Relaxed structures: P-421m BaTe3(101) on I4/mcm SrS2(100)

2 cells of BaTe3(101) on 3 of SrS2(100), with [010] along [001]; the film is strained by +0.4% and −4.2% in the plane and +2.0% along its normal. The learned potential PET-MAD placed the film on the substrate, for up to three pairs of terminations. DFT then relaxed up to 6 Å on each side of the interface, with the rest of the substrate held and the rest of the film rigid, and the same atoms of each slab alone.

The interface (24 Ba, 72 S, 36 Sr and 72 Te atoms), relaxed in r2SCAN+rVV10:
204
Lattice="0 7.6353 0 -18.3085 0 0 0 0 56" pbc="T T F"
S -17.416 0 7.07
S -11.313 0 7.07
S -5.211 0 7.07
S -13.091 3.818 7.071
S -6.989 3.818 7.071
S -0.886 3.818 7.071
Sr -15.255 1.91 7.967
Sr -9.152 1.91 7.967
Sr -3.05 1.91 7.967
Sr -15.252 5.727 7.965
Sr -9.149 5.727 7.965
Sr -3.046 5.727 7.965
S -12.866 0 8.501
S -6.763 0 8.501
S -0.66 0 8.501
S -17.642 3.82 8.505
S -11.539 3.82 8.505
S -5.436 3.82 8.505
S -15.957 0.002 10.187
S -9.854 0.002 10.187
S -3.752 0.002 10.187
S -14.554 3.818 10.188
S -8.451 3.818 10.188
S -2.348 3.818 10.188
Sr -18.305 1.909 10.884
Sr -12.202 1.909 10.884
Sr -6.099 1.909 10.884
Sr -12.205 5.726 10.885
Sr -6.103 5.726 10.885
Sr 0 5.726 10.885
S -14.477 0.003 11.69
S -8.374 0.003 11.69
S -2.271 0.003 11.69
S -16.034 3.819 11.69
S -9.931 3.819 11.69
S -3.828 3.819 11.69
S -17.565 0 13.221
S -11.462 0 13.221
S -5.359 0 13.221
S -12.949 3.818 13.221
S -6.846 3.818 13.221
S -0.743 3.818 13.221
Sr -15.257 1.909 13.964
Sr -9.154 1.909 13.964
Sr -3.051 1.909 13.964
Sr -15.257 5.727 13.964
Sr -9.154 5.727 13.964
Sr -3.051 5.727 13.964
S -12.949 0 14.708
S -6.846 0 14.708
S -0.743 0 14.708
S -17.565 3.818 14.708
S -11.462 3.818 14.708
S -5.359 3.818 14.708
S -16 0 16.273
S -9.898 0 16.273
S -3.795 0 16.273
S -14.514 3.818 16.273
S -8.411 3.818 16.273
S -2.308 3.818 16.273
Sr -12.206 1.909 17.016
Sr -6.103 1.909 17.016
Sr 0 1.909 17.016
Sr -12.206 5.727 17.016
Sr -6.103 5.727 17.016
Sr 0 5.727 17.016
S -14.514 0 17.759
S -8.411 0 17.759
S -2.308 0 17.759
S -16 3.818 17.759
S -9.898 3.818 17.759
S -3.795 3.818 17.759
S -17.515 0 19.235
S -0.798 3.813 19.232
S -12.925 3.818 19.341
S -6.874 3.82 19.342
S -5.399 7.633 19.294
S -11.43 0.014 19.365
Sr -3.127 1.893 20.035
Sr -3.134 5.719 20.028
Sr -15.238 1.903 20.07
Sr -15.231 5.735 20.058
Sr -9.107 1.918 20.168
Sr -9.113 5.736 20.174
S -0.742 0.014 20.669
S -17.569 3.8 20.667
S -12.906 0.029 20.879
S -6.79 0.002 20.886
S -11.482 3.832 20.888
S -5.413 3.792 20.865
S -2.345 3.756 22.262
S -14.603 3.857 22.38
S -3.84 7.63 22.36
S -9.769 0.025 22.527
S -16.076 7.59 22.451
S -8.36 3.851 22.623
Sr -0.189 5.689 22.733
Sr -0.092 1.888 22.878
Sr -12.228 1.965 23.16
Sr -5.897 5.687 23.188
Sr -12.234 5.759 23.156
Sr -5.99 1.92 23.29
S -16.239 3.826 23.709
S -2.192 7.59 23.675
S -14.508 0.066 23.886
S -3.702 3.757 23.913
S -8.185 7.63 23.946
S -9.998 3.883 23.979
Te -11.347 7.612 25.758
Ba -16.166 6.003 25.879
Te -0.473 0.786 26.004
Te -13.377 4.01 26.133
Ba -8.659 5.654 26.387
Te -5.491 4.152 26.654
Te -16.528 2.227 26.84
Te -5.768 0.357 27.021
Te -8.304 2.101 26.961
Te -3.509 6.04 27.243
Te -12.011 5.835 27.784
Te -14.652 0.475 27.97
Ba -3.003 2.221 28.192
Ba -11.607 2.116 28.445
Te -17.818 4.114 28.468
Te -8.578 3.63 29.268
Te -0.343 7.305 29.426
Te -9.251 7.423 29.525
Ba -5.899 5.865 29.947
Ba -15.533 5.944 30.512
Te -15.1 2.103 30.841
Te -5.939 2.088 30.825
Te -12.233 4.396 31.079
Te -2.985 4.268 31.183
Te -12.857 0.516 31.464
Te -3.703 0.516 31.464
Te -9.975 5.912 31.787
Te -0.821 5.912 31.787
Ba -9.726 2.105 32.284
Ba -0.572 2.105 32.284
Te -15.742 3.661 33.052
Te -6.588 3.661 33.052
Te -16.366 7.475 33.492
Te -7.212 7.475 33.492
Ba -13.216 5.917 34.269
Ba -4.062 5.917 34.269
Te -12.927 2.101 34.776
Te -3.772 2.101 34.776
Te -10.056 4.368 35.074
Te -0.902 4.368 35.074
Te -10.699 0.516 35.41
Te -1.545 0.516 35.41
Te -16.971 5.912 35.733
Te -7.817 5.912 35.733
Ba -16.723 2.105 36.231
Ba -7.569 2.105 36.231
Te -13.584 3.661 36.998
Te -4.43 3.661 36.998
Te -14.208 7.475 37.439
Te -5.054 7.475 37.439
Ba -11.059 5.917 38.215
Ba -1.904 5.917 38.215
Te -10.769 2.101 38.722
Te -1.615 2.101 38.722
Te -17.053 4.368 39.02
Te -7.898 4.368 39.02
Te -17.696 0.516 39.357
Te -8.542 0.516 39.357
Te -14.814 5.912 39.68
Te -5.66 5.912 39.68
Ba -14.565 2.105 40.178
Ba -5.411 2.105 40.178
Te -11.427 3.661 40.945
Te -2.272 3.661 40.945
Te -12.051 7.475 41.386
Te -2.896 7.475 41.386
Ba -18.055 5.917 42.162
Ba -8.901 5.917 42.162
Te -17.766 2.101 42.669
Te -8.611 2.101 42.669
Te -14.895 4.368 42.967
Te -5.741 4.368 42.967
Te -15.538 0.516 43.304
Te -6.384 0.516 43.304
Te -12.678 5.934 43.631
Te -3.524 5.934 43.631
Ba -12.482 2.109 44.098
Ba -3.328 2.109 44.098
Te -9.303 3.743 44.823
Te -0.148 3.743 44.823
Te -9.868 7.535 45.192
Te -0.714 7.535 45.192
Ba -15.85 5.917 46.165
Ba -6.696 5.917 46.165
Te -15.667 2.229 46.71
Te -6.513 2.229 46.71
Te -12.832 4.346 46.92
Te -3.678 4.346 46.92
Te -13.48 0.591 47.349
Te -4.326 0.591 47.349
Te -10.649 6.024 47.408
Te -1.495 6.024 47.408
Ba -10.281 2.185 47.735
Ba -1.127 2.185 47.735
Te -16.533 3.644 48.933
Te -7.379 3.644 48.933

The strained slab of P-421m BaTe3(101) alone (24 Ba and 72 Te atoms), relaxed in r2SCAN+rVV10:
96
Lattice="0 7.6353 0 -18.3085 0 0 0 0 38.4" pbc="T T F"
Te -11.303 7.482 7.522
Te -2.15 7.482 7.522
Ba -17.532 5.982 8.639
Ba -8.379 5.98 8.639
Te -17.222 2.166 8.975
Te -8.069 2.168 8.977
Te -14.27 4.438 9.074
Te -5.117 4.44 9.074
Te -15.027 0.552 9.447
Te -5.875 0.551 9.444
Te -12.069 6.035 9.742
Te -2.915 6.034 9.742
Ba -11.979 2.071 10.262
Ba -2.827 2.072 10.263
Te -17.926 3.687 11.18
Te -8.771 3.688 11.182
Te -9.334 7.524 11.586
Te -0.181 7.523 11.586
Ba -15.311 5.909 12.295
Ba -6.157 5.91 12.295
Te -15.109 2.1 12.816
Te -5.955 2.1 12.816
Te -12.223 4.358 13.109
Te -3.069 4.358 13.11
Te -12.889 0.523 13.447
Te -3.735 0.523 13.447
Te -10.007 5.918 13.77
Te -0.852 5.918 13.77
Ba -9.758 2.111 14.268
Ba -0.604 2.111 14.268
Te -15.774 3.668 15.035
Te -6.619 3.668 15.035
Te -16.398 7.482 15.476
Te -7.244 7.482 15.476
Ba -13.248 5.923 16.252
Ba -4.094 5.923 16.252
Te -12.959 2.107 16.759
Te -3.804 2.107 16.759
Te -10.088 4.374 17.057
Te -0.933 4.374 17.057
Te -10.731 0.523 17.394
Te -1.577 0.523 17.394
Te -17.003 5.918 17.717
Te -7.849 5.918 17.717
Ba -16.755 2.111 18.214
Ba -7.6 2.111 18.214
Te -13.616 3.668 18.982
Te -4.462 3.668 18.982
Te -14.24 7.482 19.423
Te -5.086 7.482 19.423
Ba -11.09 5.923 20.199
Ba -1.936 5.923 20.199
Te -10.801 2.107 20.706
Te -1.647 2.107 20.706
Te -17.084 4.374 21.004
Te -7.93 4.374 21.004
Te -17.728 0.523 21.341
Te -8.573 0.523 21.341
Te -14.846 5.918 21.663
Te -5.691 5.918 21.663
Ba -14.597 2.111 22.161
Ba -5.443 2.111 22.161
Te -11.458 3.668 22.929
Te -2.304 3.668 22.929
Te -12.083 7.482 23.369
Te -2.928 7.482 23.369
Ba -18.087 5.923 24.145
Ba -8.933 5.923 24.145
Te -17.797 2.107 24.652
Te -8.643 2.107 24.652
Te -14.927 4.374 24.95
Te -5.773 4.374 24.95
Te -15.57 0.523 25.287
Te -6.416 0.523 25.287
Te -12.71 5.94 25.615
Te -3.556 5.94 25.615
Ba -12.514 2.115 26.081
Ba -3.36 2.115 26.081
Te -9.334 3.749 26.806
Te -0.18 3.749 26.806
Te -9.9 7.541 27.175
Te -0.746 7.541 27.175
Ba -15.882 5.923 28.149
Ba -6.728 5.923 28.149
Te -15.699 2.235 28.693
Te -6.545 2.235 28.693
Te -12.864 4.352 28.903
Te -3.709 4.352 28.903
Te -13.512 0.597 29.333
Te -4.358 0.597 29.333
Te -10.681 6.03 29.391
Te -1.526 6.03 29.391
Ba -10.313 2.191 29.718
Ba -1.159 2.191 29.718
Te -16.565 3.65 30.916
Te -7.411 3.65 30.916
